Relaxed crystal structures

Sc3AsSe2 (Immm), relaxed in r2SCAN+rVV10:
{"group": "Immm", "cell": {"a": 3.852, "b": 5.431, "c": 11.609}, "sites": [["Sc", "2a", 0, 0, 0], ["Sc", "4i", 0, 0, 0.3424], ["As", "2d", 0.5, 0, 0.5], ["Se", "4j", 0.5, 0, 0.169]]}

Sc4As3S (R-3m), relaxed in r2SCAN+rVV10:
{"group": "R-3m", "cell": {"a": 3.817, "c": 37.367}, "sites": [["S", "3a", 0, 0, 0], ["As", "3b", 0, 0, 0.5], ["As", "6c", 0, 0, 0.2516], ["Sc", "6c", 0, 0, 0.1246], ["Sc", "6c", 0, 0, 0.3743]]}

Sc4TiN5 (I4/mmm), relaxed in r2SCAN+rVV10:
{"group": "I4/mmm", "cell": {"a": 3.136, "c": 22.116}, "sites": [["Sc", "4e", 0, 0, 0.1994], ["Sc", "4e", 0, 0, 0.4021], ["Ti", "2a", 0, 0, 0], ["N", "2b", 0, 0, 0.5], ["N", "4e", 0, 0, 0.0953], ["N", "4e", 0, 0, 0.3009]]}

Sc4TiN5 (R-3m), relaxed in r2SCAN+rVV10:
{"group": "R-3m", "cell": {"a": 3.127, "c": 38.446}, "sites": [["Ti", "3a", 0, 0, 0], ["N", "3b", 0, 0, 0.5], ["N", "6c", 0, 0, 0.0987], ["N", "6c", 0, 0, 0.3027], ["Sc", "6c", 0, 0, 0.2004], ["Sc", "6c", 0, 0, 0.3988]]}

Sc3Cd2In (P-3m1), relaxed in r2SCAN+rVV10:
{"group": "P-3m1", "cell": {"a": 4.97, "c": 6.094}, "sites": [["Sc", "1a", 0, 0, 0], ["Sc", "2d", "1/3", "2/3", 0.3343], ["Cd", "2d", "1/3", "2/3", 0.8437], ["In", "1b", 0, 0, 0.5]]}
